Relaxed point defects in GeZnIn2N4 (Pmn21)

Each is one defect in a periodic cell, named by the atoms that it adds and removes. Nearby atoms may have rearranged, and its site needn't be the most stable one. Unless it was free, the lattice is the bulk crystal's, which may come from another functional.

N in place of one Zn atom (Ge8In16N33Zn7, charge -3), loosely relaxed in r2SCAN+rVV10:
64
Lattice="6.7227 5.7975 -5.4442 6.7227 -5.7975 -5.4442 -6.7227 5.7975 -5.4442" pbc="T T T"
N 8.526 3.986 -14.175
N 4.958 3.946 -14.129
Ge 3.373 4.809 -13.591
Zn 6.747 4.901 -13.619
N 3.381 4.903 -11.728
N 6.744 5.109 -11.59
N 1.671 7.697 -11.577
N 1.594 1.86 -11.469
N 8.346 1.903 -11.39
N 5.138 1.901 -11.314
Ge 0.019 1.015 -10.879
Zn 3.372 0.957 -10.88
Zn 10.109 0.963 -10.889
In 1.675 3.946 -10.872
In 5.076 3.984 -10.85
In 8.433 3.978 -10.866
Zn 3.349 6.762 -10.895
In 1.699 9.721 -10.884
Ge 6.755 1.039 -10.792
Ge 0.115 6.794 -10.818
N 0.022 0.982 -9.007
N 10.105 0.695 -8.879
N 3.394 0.784 -8.862
N 6.77 1.037 -8.927
N 4.939 -1.794 -8.75
N 2.109 3.825 -8.829
N -0.498 5.518 -8.777
N 3.244 6.63 -8.837
N 8.529 -1.842 -8.736
N 5.027 4.069 -8.699
N 8.286 4.137 -8.713
N -0.311 4.394 -8.636
In 8.526 2.019 -8.268
Ge 3.366 -0.936 -8.175
Zn 6.755 -0.857 -8.212
In -1.705 1.865 -8.161
In 5.048 1.967 -8.154
Ge 3.416 4.876 -8.161
In 1.393 7.661 -8.192
In 1.724 1.907 -8.141
Zn 6.655 5.021 -8.097
In -1.438 7.648 -8.06
N 3.372 -0.854 -6.319
N -3.358 4.915 -6.336
N 3.414 4.909 -6.291
N 6.748 -0.744 -6.2
N 5.179 -3.944 -6.057
N 6.734 5.072 -6.067
N -1.558 1.897 -6.008
N 1.615 1.886 -5.981
N 5.198 1.87 -6.001
N 0.03 5.121 -5.942
In 5.066 -1.861 -5.501
In -1.644 3.996 -5.482
In 1.69 3.987 -5.471
Ge 0.023 1.034 -5.43
Zn 3.44 0.968 -5.428
In 5.068 3.921 -5.389
N 4.161 -2.263 -3.629
N -0.016 1.057 -3.565
N 3.482 0.818 -3.387
Ge 3.23 -0.946 -2.763
In -1.766 1.944 -2.753
In 1.75 1.907 -2.732

N in place of one Zn atom (Ge8In16N33Zn7, charge +2, atomic moments summing to 0.8 μB), loosely relaxed in r2SCAN+rVV10:
64
Lattice="6.7227 5.7975 -5.4442 6.7227 -5.7975 -5.4442 -6.7227 5.7975 -5.4442" pbc="T T T"
N 4.968 3.995 -14.217
N 8.501 3.848 -14.127
Zn 6.746 4.88 -13.604
N 3.356 4.867 -11.796
N 6.739 5.045 -11.58
N 8.286 1.817 -11.474
N 1.573 1.857 -11.495
N 5.073 1.891 -11.46
N 1.513 7.593 -11.343
Ge 6.663 1.068 -10.974
Zn 3.312 0.935 -10.87
Zn 10.089 0.922 -10.868
Ge 0.019 0.977 -10.896
In 8.401 3.9 -10.898
In 5.046 3.968 -10.868
Zn 3.369 6.691 -10.915
In 1.721 3.901 -10.826
In 1.64 9.699 -10.833
N 6.719 0.87 -9.116
N 0.03 0.924 -9.029
N 8.516 -1.765 -8.896
N 3.375 0.674 -8.853
N 3.396 6.51 -8.897
N 10.124 0.845 -8.837
N -0.169 6.387 -8.77
N 4.972 -1.875 -8.745
N 1.972 3.857 -8.738
N 5.075 3.915 -8.703
N 8.621 3.904 -8.733
N -1.526 4.293 -8.557
Zn 6.747 -0.95 -8.209
Ge 10.096 -0.931 -8.217
In 1.733 1.849 -8.181
In 5.034 1.824 -8.178
Ge 3.459 4.774 -8.189
Zn 6.801 4.88 -8.172
In 1.705 7.533 -8.162
Ge 3.374 -1.043 -8.145
In 8.385 1.839 -8.131
In -1.598 1.907 -8.145
Ge -3.409 4.932 -8.087
In -1.806 7.775 -8.149
N -0.515 5.187 -8.027
N -0.188 5.135 -6.614
N 3.392 -0.959 -6.266
N 3.394 4.907 -6.318
N 6.762 -0.817 -6.169
N -3.393 4.872 -6.244
N 6.743 5.045 -6.151
N 5.139 -3.937 -5.959
N 1.564 1.847 -6.021
N 5.141 1.796 -5.955
N -1.575 1.855 -6.015
In 1.654 3.945 -5.661
Zn 3.324 0.907 -5.451
In 5.068 3.917 -5.482
In 5.104 -1.87 -5.423
Ge 6.673 0.857 -5.438
Ge 0.003 0.973 -5.434
In -1.71 3.903 -5.442
N 0.001 0.92 -3.57
N 3.312 0.806 -3.415
In 1.641 1.985 -2.765
In -1.689 1.854 -2.697

N in place of one Zn atom (Ge8In16N33Zn7, charge -2, atomic moments summing to 0.7 μB), loosely relaxed in r2SCAN+rVV10:
64
Lattice="6.7227 5.7975 -5.4442 6.7227 -5.7975 -5.4442 -6.7227 5.7975 -5.4442" pbc="T T T"
N 4.96 3.965 -14.15
N 8.518 3.982 -14.185
Ge 3.368 4.815 -13.596
Zn 6.748 4.917 -13.625
N 3.388 4.916 -11.737
N 6.743 5.11 -11.6
N 1.6 1.865 -11.481
N 1.652 7.714 -11.546
N 5.159 1.896 -11.383
N 8.327 1.903 -11.426
Ge 0.02 1.028 -10.891
Zn 3.381 0.961 -10.903
Zn 10.103 0.973 -10.902
In 1.694 3.946 -10.898
In 5.079 3.983 -10.867
In 8.423 3.979 -10.868
Zn 3.357 6.765 -10.9
Ge 0.08 6.86 -10.876
In 1.7 9.76 -10.894
Ge 6.755 1.033 -10.79
N 0.023 0.982 -9.02
N 10.085 0.7 -8.889
N 3.393 0.777 -8.884
N 6.761 1.05 -8.921
N 2.107 3.816 -8.853
N 3.246 6.627 -8.851
N 4.941 -1.798 -8.72
N 8.519 -1.843 -8.708
N 5.021 4.07 -8.716
N 8.298 4.13 -8.711
N -0.485 5.366 -8.586
N -0.227 4.292 -8.374
In 8.518 2.021 -8.258
Ge 3.361 -0.938 -8.178
Zn 6.747 -0.844 -8.193
In -1.708 1.847 -8.168
In 1.727 1.898 -8.152
In 5.029 1.977 -8.176
Ge 3.408 4.873 -8.176
In 1.432 7.665 -8.207
Zn 6.659 5.015 -8.116
In -1.466 7.677 -8.122
N 3.357 -0.849 -6.325
N -3.342 4.913 -6.343
N 3.398 4.919 -6.305
N 5.175 -3.936 -6.062
N 6.738 -0.709 -6.129
N 6.735 5.089 -6.09
N -1.564 1.896 -6.014
N 1.615 1.887 -5.993
N 5.178 1.903 -6.014
N 0.032 5.1 -5.859
In 5.041 -1.857 -5.508
In -1.651 3.981 -5.451
Ge 0.021 1.035 -5.441
Zn 3.421 0.968 -5.445
In 1.702 3.976 -5.449
In 5.065 3.964 -5.411
N 4.198 -2.261 -3.627
N -0.01 1.05 -3.577
N 3.497 0.804 -3.406
Ge 3.249 -0.959 -2.77
In -1.756 1.931 -2.755
In 1.753 1.893 -2.743

N in place of one Ge atom (Ge7In16N33Zn8, charge +1), loosely relaxed in r2SCAN+rVV10:
64
Lattice="6.7227 5.7975 -5.4442 6.7227 -5.7975 -5.4442 -6.7227 5.7975 -5.4442" pbc="T T T"
N 4.935 3.973 -14.169
N 8.514 3.973 -14.169
Zn 6.724 4.875 -13.69
Ge 3.339 4.798 -13.588
N 3.314 4.825 -11.713
N 6.724 5.045 -11.655
N 5.136 1.852 -11.445
N 8.314 1.852 -11.445
N 1.568 7.734 -11.418
N 1.271 1.709 -11.343
Zn 3.408 0.859 -10.854
Zn 10.045 0.861 -10.855
Ge 6.725 0.969 -10.872
In 1.597 3.889 -10.879
In 5.06 3.935 -10.878
In 8.388 3.935 -10.879
Zn 3.357 6.723 -10.897
Ge 0.001 6.821 -10.865
In 1.646 9.842 -10.874
N 0.001 0.92 -9.365
N 6.724 0.932 -9.005
N 0.001 6.726 -8.999
N 3.395 0.734 -8.846
N 10.053 0.735 -8.846
N 3.382 6.561 -8.849
N 4.95 -1.903 -8.705
N 8.499 -1.903 -8.705
N -1.781 3.942 -8.737
N 1.785 3.941 -8.738
N 4.971 3.981 -8.697
N 8.479 3.981 -8.698
In -1.669 1.842 -8.284
In 1.671 1.842 -8.284
Zn 6.724 -0.92 -8.183
Ge -3.353 4.821 -8.166
Ge 3.357 4.82 -8.166
Zn 6.727 4.951 -8.165
In -1.697 7.689 -8.171
In 1.699 7.689 -8.17
Ge 3.387 -1 -8.143
In 5.043 1.896 -8.137
In 8.405 1.896 -8.137
Zn 0.002 4.884 -8.145
N 3.412 -0.972 -6.269
N -3.342 4.869 -6.298
N 3.345 4.869 -6.299
N 6.724 -0.697 -6.156
N -1.574 1.81 -6.109
N 1.577 1.81 -6.109
N 0.002 5.027 -6.114
N 5.158 1.936 -5.974
N 6.724 5.416 -6.032
N 5.451 -4.089 -5.899
Zn 3.368 0.925 -5.452
Ge 0.002 0.971 -5.5
N 6.724 -4.802 -5.449
In 5.128 -1.91 -5.435
In -1.669 3.864 -5.443
In 1.673 3.864 -5.443
In 5.08 4.045 -5.43
N 0.002 0.939 -3.638
N 3.343 0.764 -3.404
In -1.641 1.82 -2.653
In 1.643 1.821 -2.651

N in place of one Ge atom (Ge7In16N33Zn8, charge -1), loosely relaxed in r2SCAN+rVV10:
64
Lattice="6.7227 5.7975 -5.4442 6.7227 -5.7975 -5.4442 -6.7227 5.7975 -5.4442" pbc="T T T"
N 8.476 3.99 -14.157
N 4.87 3.927 -14.144
Zn 6.648 4.866 -13.653
N 3.378 5.028 -11.744
N 6.706 5.032 -11.611
N 8.352 1.84 -11.454
N 5.268 1.866 -11.455
N 2.032 2.026 -11.394
N 1.518 7.784 -11.379
Zn 3.534 0.914 -10.897
Zn 10.053 0.858 -10.864
Ge 6.79 0.963 -10.866
In 4.999 3.929 -10.911
In 8.365 3.909 -10.86
In 1.71 3.997 -10.911
Ge -0.033 6.808 -10.86
Zn 3.361 6.822 -10.863
In 1.577 9.941 -10.86
N -0.174 0.836 -9.365
N 6.723 0.93 -8.994
N -0.022 6.725 -8.995
N 3.406 0.695 -8.851
N 8.475 -1.874 -8.761
N 10.007 0.76 -8.85
N 3.375 6.569 -8.826
N 4.933 -1.918 -8.679
N -1.797 3.917 -8.727
N 1.751 3.972 -8.737
N 4.934 3.98 -8.722
N 8.443 3.975 -8.676
In 1.616 1.815 -8.541
Ge 10.024 -0.97 -8.155
Zn 6.725 -0.931 -8.182
In -1.717 1.823 -8.206
In 5.019 1.892 -8.159
In 1.678 7.699 -8.178
Ge 3.368 -1.013 -8.121
In 8.384 1.898 -8.091
Ge 3.328 4.816 -8.149
Zn -0.019 4.875 -8.144
Zn 6.684 4.971 -8.136
In -1.743 7.65 -8.146
N 3.405 -1.038 -6.252
N 3.308 4.83 -6.289
N -3.355 4.854 -6.3
N 1.562 1.768 -6.232
N 6.719 -0.716 -6.146
N -0.002 5.024 -6.11
N -1.552 1.855 -6.046
N 5.107 1.854 -6
N 6.567 5.364 -6
N 5.234 -4.191 -5.85
Zn 3.323 0.878 -5.498
Ge 0.023 0.975 -5.485
In 1.649 3.796 -5.488
N 6.414 -4.931 -5.38
In 5.137 -1.982 -5.426
In -1.679 3.901 -5.41
In 5.02 3.941 -5.414
N 0.054 0.974 -3.602
N 3.335 0.724 -3.461
Ge 3.35 -0.986 -2.727
In -1.63 1.806 -2.621
In 1.714 1.863 -2.55

N in place of one Ge atom (Ge7In16N33Zn8, charge +2, atomic moments summing to 0.7 μB), loosely relaxed in r2SCAN+rVV10:
64
Lattice="6.7227 5.7975 -5.4442 6.7227 -5.7975 -5.4442 -6.7227 5.7975 -5.4442" pbc="T T T"
N 4.928 3.96 -14.177
N 8.487 3.972 -14.155
Zn 6.701 4.823 -13.63
N 3.372 4.944 -11.748
N 6.717 5.05 -11.62
N 5.198 1.874 -11.452
N 8.306 1.86 -11.454
N 1.994 2.026 -11.506
N 1.541 7.737 -11.407
Zn 3.488 0.909 -10.892
Ge 6.737 0.971 -10.872
In 5.039 3.943 -10.889
In 8.368 3.928 -10.85
In 1.679 4.021 -10.877
Ge -0.013 6.795 -10.869
Zn 3.354 6.781 -10.879
Zn 9.903 0.827 -10.839
In 1.623 9.845 -10.846
N -0.156 0.846 -9.387
N 6.725 0.922 -9.005
N -0.008 6.718 -9.01
N 3.371 0.697 -8.862
N 10.058 0.772 -8.864
N 8.509 -1.846 -8.772
N 3.361 6.552 -8.84
N 4.943 -1.917 -8.668
N -1.802 3.939 -8.711
N 1.751 3.946 -8.723
N 4.943 3.968 -8.704
N 8.445 3.986 -8.666
In 1.675 1.835 -8.334
Ge 10.065 -0.968 -8.168
Zn 6.731 -0.931 -8.188
In -1.72 1.877 -8.174
In 5.026 1.872 -8.18
Ge 3.341 4.813 -8.161
Zn 6.683 4.943 -8.187
In -1.702 7.662 -8.159
In 1.677 7.687 -8.176
Ge 3.369 -1.02 -8.127
In 8.385 1.9 -8.119
Zn -0.024 4.891 -8.142
N 3.391 -1.014 -6.259
N -3.375 4.868 -6.285
N 3.349 4.871 -6.292
N 6.713 -0.733 -6.155
N 1.564 1.797 -6.147
N -0.02 5.037 -6.121
N -1.569 1.846 -6.038
N 5.137 1.853 -6.021
N 6.602 5.409 -5.97
N 5.421 -4.152 -5.867
Zn 3.348 0.883 -5.484
Ge 0.005 0.977 -5.477
In 1.638 3.855 -5.49
In 5.105 -1.89 -5.388
In -1.686 3.904 -5.407
In 4.982 3.882 -5.424
N 6.24 -5.063 -5.277
N 0.033 0.956 -3.601
N 3.365 0.741 -3.455
Ge 3.343 -0.967 -2.711
In -1.659 1.803 -2.679
In 1.714 1.883 -2.72

N in place of one In atom (Ge8In15N33Zn8, charge +2), loosely relaxed in r2SCAN+rVV10:
64
Lattice="6.7227 5.7975 -5.4442 6.7227 -5.7975 -5.4442 -6.7227 5.7975 -5.4442" pbc="T T T"
N 8.452 3.905 -14.173
N 4.952 3.981 -14.184
Zn 6.711 4.718 -13.561
N 3.323 4.866 -11.774
N 6.699 4.969 -11.578
N 1.639 1.933 -11.487
N 1.577 7.626 -11.46
N 5.097 1.816 -11.421
N 8.287 1.813 -11.421
Zn 10.112 0.929 -10.861
Ge 0.175 1.004 -10.871
Zn 3.298 0.964 -10.921
Ge 6.692 0.964 -10.852
In 4.985 3.901 -10.887
Zn 3.348 6.709 -10.901
In 1.694 9.673 -10.898
In 8.359 3.87 -10.807
In 1.677 3.966 -10.736
N 6.602 0.978 -8.983
N -0.029 6.771 -9.036
N 8.515 -1.817 -8.914
N 3.445 6.649 -8.854
N 10.149 0.804 -8.843
N 4.873 -1.746 -8.711
N 0.455 1.05 -8.74
N -1.776 3.985 -8.711
N 4.952 4.008 -8.737
N 8.491 3.96 -8.671
N 2.821 0.867 -8.595
N 1.786 4.069 -8.628
Ge 10.076 -0.954 -8.201
Zn 6.738 -0.884 -8.185
In -1.605 1.93 -8.165
In 4.869 1.949 -8.158
In 8.39 1.863 -8.166
Zn 0.011 4.921 -8.182
Ge 3.368 4.892 -8.185
Zn 6.74 4.929 -8.178
In -1.711 7.679 -8.163
Ge 3.251 -1.059 -8.077
Ge -3.37 4.841 -8.148
In 1.688 7.613 -8.145
N 1.613 1.199 -8.008
N 1.575 1.535 -6.695
N -3.369 4.912 -6.267
N 3.438 4.928 -6.311
N 3.331 -1.006 -6.239
N 6.743 -0.753 -6.156
N -0.033 5.039 -6.139
N 6.78 5.084 -6.088
N -1.598 1.863 -6.033
N 5.124 1.857 -6.03
N 5.261 -3.96 -5.875
In 1.706 3.941 -5.705
Zn 3.438 0.849 -5.493
Ge -0.091 0.911 -5.547
Ge 6.715 0.98 -5.46
In 5.085 3.939 -5.452
In 5.095 -1.855 -5.411
In -1.688 3.935 -5.426
N 0.062 1.003 -3.685
N 3.341 0.766 -3.467
In 1.723 1.963 -2.757
In -1.62 1.933 -2.676

N in place of one In atom (Ge8In15N33Zn8, charge -2), loosely relaxed in r2SCAN+rVV10:
64
Lattice="6.7227 5.7975 -5.4442 6.7227 -5.7975 -5.4442 -6.7227 5.7975 -5.4442" pbc="T T T"
N 4.943 3.985 -14.182
N 8.464 3.844 -14.148
Zn 6.753 4.829 -13.592
N 1.608 1.89 -11.666
N 3.351 4.871 -11.741
N 6.725 5.043 -11.577
N 1.57 7.607 -11.478
N 5.098 1.849 -11.424
N 8.28 1.818 -11.404
Zn 3.273 0.925 -11.008
Ge 0.147 0.973 -10.958
In 5.039 3.938 -10.876
In 8.387 3.91 -10.869
Zn 3.384 6.72 -10.911
In 1.663 9.657 -10.864
Zn 10.11 0.923 -10.848
Ge 6.673 0.978 -10.846
In 1.679 3.88 -10.818
N 0.49 0.872 -9.011
N 6.592 0.987 -8.976
N -0.052 6.775 -9.047
N 2.881 0.788 -8.945
N 3.402 6.615 -8.877
N 8.504 -1.71 -8.808
N 10.202 0.819 -8.815
N 4.915 -1.79 -8.726
N -1.759 3.914 -8.719
N 4.889 3.928 -8.727
N 8.501 3.934 -8.715
N 1.74 4.121 -8.728
N 1.681 1.371 -8.464
Ge 3.27 -1.005 -8.179
Zn 6.726 -0.888 -8.167
Ge 10.081 -0.937 -8.164
In -1.415 1.842 -8.206
In 4.744 1.852 -8.213
In 8.407 1.853 -8.187
Zn -0.006 4.904 -8.198
Ge 3.321 4.859 -8.201
Ge -3.348 4.776 -8.141
Zn 6.691 4.821 -8.144
In 1.675 7.581 -8.132
In -1.719 7.696 -8.149
N 3.347 -0.947 -6.312
N -3.371 4.822 -6.272
N 3.382 4.928 -6.321
N -0.045 5.076 -6.154
N 6.727 -0.766 -6.14
N 5.108 1.833 -6.064
N 6.74 5.008 -6.124
N -1.527 1.828 -6.048
N 5.208 -3.969 -5.899
In 1.662 3.922 -5.603
Zn 3.355 0.898 -5.459
Ge 6.696 0.971 -5.47
In 5.03 3.91 -5.466
In 5.056 -1.865 -5.431
Ge 0.015 0.964 -5.371
N 1.62 1.857 -5.447
In -1.659 3.887 -5.439
N -0.108 0.842 -3.497
N 3.41 0.692 -3.391
In 1.682 1.931 -3.007
In -1.695 1.914 -2.637

N in place of one In atom (Ge8In15N33Zn8, charge -4), loosely relaxed in r2SCAN+rVV10:
64
Lattice="6.7227 5.7975 -5.4442 6.7227 -5.7975 -5.4442 -6.7227 5.7975 -5.4442" pbc="T T T"
N 4.897 3.987 -14.171
N 8.511 3.905 -14.142
Ge 3.333 4.871 -13.565
Zn 6.765 4.968 -13.604
N 3.324 4.877 -11.695
N 6.688 5.134 -11.596
N 1.513 1.833 -11.528
N 5.114 1.926 -11.444
N 8.262 1.874 -11.418
N 1.559 7.654 -11.43
Zn 3.247 0.944 -10.949
In 5.052 4.008 -10.855
In 8.342 3.989 -10.931
Zn 3.313 6.726 -10.862
Ge -0.006 6.78 -10.87
In 1.641 9.729 -10.852
Ge -0.029 0.941 -10.833
Zn 10.025 0.894 -10.845
Ge 6.665 1.018 -10.835
In 1.651 3.86 -10.8
N 3.806 0.349 -9.225
N -0.039 0.891 -9.036
N 6.69 1.009 -8.97
N -0.061 6.797 -9.003
N 10.084 0.806 -8.82
N -1.808 3.969 -8.765
N 8.484 3.954 -8.773
N 3.357 6.569 -8.831
N 4.87 3.971 -8.706
N 1.657 4.17 -8.748
N 5.018 -2.005 -8.627
N 8.468 -1.746 -8.648
Ge 3.42 -1.059 -8.186
In 4.806 1.869 -8.204
Zn 6.695 4.849 -8.183
Zn 6.694 -0.867 -8.148
In -1.604 1.9 -8.146
In 8.397 1.899 -8.146
Ge 3.245 4.813 -8.146
Zn -0.049 4.91 -8.14
In 1.672 7.638 -8.131
In -1.734 7.737 -8.13
N 2.436 1.869 -7.735
N 2.12 1.552 -6.615
N 3.391 -0.96 -6.298
N -3.421 4.851 -6.344
N 3.254 4.87 -6.268
N 6.685 5.007 -6.154
N 6.712 -0.749 -6.11
N -0.071 5.112 -6.115
N 5.101 -4.016 -6.001
N -1.762 1.914 -5.994
N 5.193 1.862 -6.042
Ge -0.001 1.207 -5.553
In 5.072 -1.946 -5.47
Zn 3.569 0.865 -5.381
In 1.548 3.748 -5.431
In 4.967 3.928 -5.447
In -1.726 4.01 -5.343
N 0.026 0.849 -3.635
N 3.347 0.756 -3.408
In 1.643 1.942 -2.803
Ge 3.336 -0.995 -2.74
In -1.64 1.751 -2.709

N in place of one In atom (Ge8In15N33Zn8, charge +3, atomic moments summing to 0.7 μB), loosely relaxed in r2SCAN+rVV10:
64
Lattice="6.7227 5.7975 -5.4442 6.7227 -5.7975 -5.4442 -6.7227 5.7975 -5.4442" pbc="T T T"
N 8.447 3.922 -14.184
N 4.965 3.965 -14.181
Zn 6.714 4.729 -13.559
N 3.355 4.875 -11.77
N 6.708 4.981 -11.581
N 1.641 1.913 -11.487
N 1.582 7.617 -11.455
N 5.104 1.807 -11.426
N 8.293 1.813 -11.418
Zn 10.11 0.925 -10.865
Ge 0.163 1.001 -10.871
Zn 3.308 0.956 -10.918
Ge 6.698 0.962 -10.856
In 5.008 3.889 -10.894
In 1.67 3.959 -10.883
Zn 3.354 6.715 -10.9
In 1.692 9.672 -10.909
In 8.361 3.874 -10.803
N 6.617 0.965 -8.988
N -0.001 6.724 -9.024
N 10.154 0.788 -8.852
N 8.516 -1.827 -8.846
N 3.423 6.635 -8.849
N 4.862 -1.749 -8.711
N 0.456 1.081 -8.744
N -1.786 3.968 -8.714
N 4.946 3.977 -8.738
N 8.487 3.952 -8.667
N 1.762 4.222 -8.747
N 2.826 0.902 -8.601
Ge 10.099 -0.96 -8.192
Zn 6.721 -0.887 -8.184
In -1.618 1.917 -8.157
In 8.399 1.852 -8.165
Zn -0.061 4.904 -8.153
Ge 3.432 4.909 -8.158
Zn 6.744 4.923 -8.175
In -1.702 7.662 -8.166
Ge 3.243 -1.046 -8.081
In 4.898 1.917 -8.143
Ge -3.376 4.834 -8.148
In 1.684 7.644 -8.135
N 1.615 1.255 -8.02
N 1.576 1.591 -6.703
N -3.37 4.911 -6.27
N 3.413 4.889 -6.301
N 3.321 -0.99 -6.246
N 6.716 -0.752 -6.161
N -0.022 5.024 -6.13
N 6.773 5.083 -6.092
N -1.603 1.865 -6.027
N 5.136 1.854 -6.014
N 5.249 -3.967 -5.884
In 1.697 3.959 -5.575
Ge -0.093 0.919 -5.546
Zn 3.44 0.855 -5.494
Ge 6.723 0.973 -5.456
In 5.071 -1.863 -5.415
In -1.698 3.933 -5.424
In 5.094 3.931 -5.444
N 0.05 0.996 -3.682
N 3.351 0.756 -3.471
In 1.726 1.926 -2.759
In -1.623 1.938 -2.679

N in place of one In atom (Ge8In15N33Zn8, charge +1, atomic moments summing to 0.8 μB), loosely relaxed in r2SCAN+rVV10:
64
Lattice="6.7227 5.7975 -5.4442 6.7227 -5.7975 -5.4442 -6.7227 5.7975 -5.4442" pbc="T T T"
N 8.456 3.895 -14.165
N 4.95 3.98 -14.186
Zn 6.718 4.772 -13.577
N 3.321 4.863 -11.783
N 6.691 4.953 -11.575
N 1.639 1.929 -11.479
N 1.576 7.628 -11.46
N 5.095 1.808 -11.417
N 8.286 1.809 -11.419
Zn 10.106 0.917 -10.862
Zn 3.293 0.96 -10.878
Ge 6.696 0.952 -10.854
In 4.986 3.897 -10.889
Zn 3.361 6.708 -10.908
In 1.688 9.678 -10.886
Ge 0.174 1.017 -10.821
In 8.358 3.869 -10.814
In 1.675 3.967 -10.741
N 6.602 0.981 -8.983
N -0.029 6.769 -9.039
N 8.514 -1.82 -8.94
N 3.448 6.65 -8.861
N 10.153 0.806 -8.84
N 4.872 -1.744 -8.709
N 0.422 0.996 -8.736
N -1.779 3.984 -8.71
N 4.959 4.01 -8.734
N 8.492 3.962 -8.67
N 2.85 0.866 -8.579
N 1.794 4.071 -8.638
Ge 10.069 -0.961 -8.216
Zn 6.744 -0.893 -8.2
In -1.582 1.924 -8.165
In 4.85 1.944 -8.166
In 8.392 1.863 -8.167
Zn 0.011 4.918 -8.183
Ge 3.374 4.897 -8.187
Zn 6.741 4.94 -8.169
In -1.709 7.684 -8.161
Ge 3.243 -1.027 -8.082
Ge -3.369 4.843 -8.143
In 1.691 7.615 -8.146
N 1.619 1.268 -8.009
N 1.557 1.595 -6.637
N -3.368 4.909 -6.26
N 3.421 4.922 -6.312
N 3.331 -1.005 -6.236
N 6.738 -0.752 -6.161
N -0.026 5.032 -6.138
N 6.777 5.098 -6.076
N -1.581 1.851 -6.03
N 5.119 1.858 -6.031
N 5.258 -3.96 -5.882
In 1.696 3.84 -5.783
Ge -0.046 0.906 -5.562
Zn 3.406 0.858 -5.497
Ge 6.709 0.982 -5.464
In 5.078 3.944 -5.455
In 5.087 -1.859 -5.415
In -1.681 3.925 -5.425
N 0.069 1.003 -3.687
N 3.342 0.768 -3.461
In -1.614 1.936 -2.681
In 1.72 1.968 -2.75

N in place of one In atom (Ge8In15N33Zn8, charge -1, atomic moments summing to 0.7 μB), loosely relaxed in r2SCAN+rVV10:
64
Lattice="6.7227 5.7975 -5.4442 6.7227 -5.7975 -5.4442 -6.7227 5.7975 -5.4442" pbc="T T T"
N 8.448 3.847 -14.159
N 4.946 3.986 -14.184
Zn 6.741 4.819 -13.587
Ge 3.359 4.868 -13.606
N 1.616 1.894 -11.668
N 3.355 4.881 -11.74
N 6.723 5.053 -11.578
N 1.571 7.608 -11.478
N 8.283 1.83 -11.404
N 5.1 1.854 -11.428
Zn 3.278 0.925 -11.014
Ge 0.156 0.973 -10.984
Ge 6.676 0.983 -10.853
In 5.037 3.943 -10.876
In 8.377 3.919 -10.863
Zn 3.383 6.725 -10.905
In 1.665 9.655 -10.877
Zn 10.114 0.918 -10.846
In 1.682 3.89 -10.833
N 0.468 0.902 -9.046
N 6.594 0.993 -8.984
N -0.048 6.761 -9.048
N 2.894 0.739 -8.938
N 3.392 6.617 -8.866
N 8.505 -1.705 -8.801
N 10.205 0.825 -8.817
N 4.888 -1.778 -8.732
N -1.759 3.918 -8.718
N 4.893 3.934 -8.728
N 8.503 3.94 -8.717
N 1.756 4.053 -8.729
N 1.676 1.269 -8.408
Ge 3.25 -1.032 -8.162
Zn 6.728 -0.875 -8.168
In -1.429 1.855 -8.191
In 4.758 1.863 -8.21
In 8.408 1.856 -8.189
Zn 0.016 4.885 -8.202
Ge 3.318 4.852 -8.2
In -1.714 7.691 -8.153
Ge -3.346 4.783 -8.142
Zn 6.691 4.828 -8.144
In 1.663 7.582 -8.132
N 3.345 -0.954 -6.308
N -3.372 4.824 -6.274
N 3.38 4.931 -6.321
N -0.039 5.079 -6.156
N 6.724 -0.764 -6.145
N 5.108 1.833 -6.061
N 6.74 5.007 -6.12
N -1.531 1.838 -6.036
N 5.222 -3.962 -5.901
In 1.665 3.927 -5.592
Zn 3.353 0.902 -5.459
Ge 6.697 0.972 -5.472
In 5.026 3.912 -5.469
In 5.062 -1.857 -5.422
Ge 0.014 0.974 -5.369
N 1.62 1.861 -5.447
In -1.658 3.9 -5.448
N -0.112 0.855 -3.493
N 3.413 0.696 -3.395
In 1.687 1.933 -3.01
In -1.698 1.917 -2.64

N in place of one In atom (Ge8In15N33Zn8, charge -3, atomic moments summing to 0.6 μB), loosely relaxed in r2SCAN+rVV10:
64
Lattice="6.7227 5.7975 -5.4442 6.7227 -5.7975 -5.4442 -6.7227 5.7975 -5.4442" pbc="T T T"
N 4.909 3.984 -14.17
N 8.511 3.915 -14.145
Zn 6.774 4.985 -13.596
N 3.303 4.857 -11.719
N 6.705 5.199 -11.577
N 1.515 1.832 -11.503
N 5.132 1.942 -11.442
N 8.266 1.878 -11.433
N 1.565 7.654 -11.438
Zn 3.258 0.952 -10.934
In 5.054 4.033 -10.869
In 8.337 3.992 -10.93
Zn 3.301 6.708 -10.87
Ge 0.005 6.772 -10.885
In 1.633 9.73 -10.855
Ge -0.028 0.939 -10.816
Zn 10.022 0.884 -10.849
Ge 6.677 1.02 -10.849
In 1.647 3.854 -10.775
N 3.768 0.402 -9.18
N -0.003 0.92 -9.016
N 6.729 0.976 -8.986
N -0.066 6.795 -9.018
N 10.084 0.784 -8.826
N -1.824 3.964 -8.758
N 8.469 3.957 -8.772
N 3.349 6.557 -8.833
N 8.479 -1.809 -8.729
N 4.864 3.967 -8.713
N 1.64 4.163 -8.723
N 5.005 -1.995 -8.645
Ge 3.417 -1.047 -8.186
Zn 6.704 -0.897 -8.165
In 4.895 1.863 -8.226
In 8.417 1.9 -8.152
Zn 6.681 4.841 -8.168
Zn -0.073 4.922 -8.155
Ge 10.05 -0.953 -8.147
In -1.606 1.887 -8.146
Ge 3.239 4.807 -8.144
In 1.666 7.643 -8.147
In -1.731 7.734 -8.131
N 2.47 1.94 -7.73
N 2.218 1.602 -6.618
N 3.391 -0.98 -6.301
N 3.236 4.838 -6.258
N -3.436 4.872 -6.348
N 6.72 -0.761 -6.128
N 5.197 1.856 -6.056
N 6.677 5.009 -6.144
N -0.101 5.109 -6.126
N 5.097 -4.021 -5.981
N -1.766 1.907 -5.986
In 5.078 -1.953 -5.463
Ge -0.043 1.232 -5.462
In 1.496 3.768 -5.487
Zn 3.631 0.8 -5.388
In 4.972 3.921 -5.445
In -1.759 4.006 -5.358
N -0.005 0.857 -3.579
N 3.338 0.765 -3.428
In 1.636 1.912 -2.755
Ge 3.323 -0.989 -2.746
In -1.678 1.768 -2.681
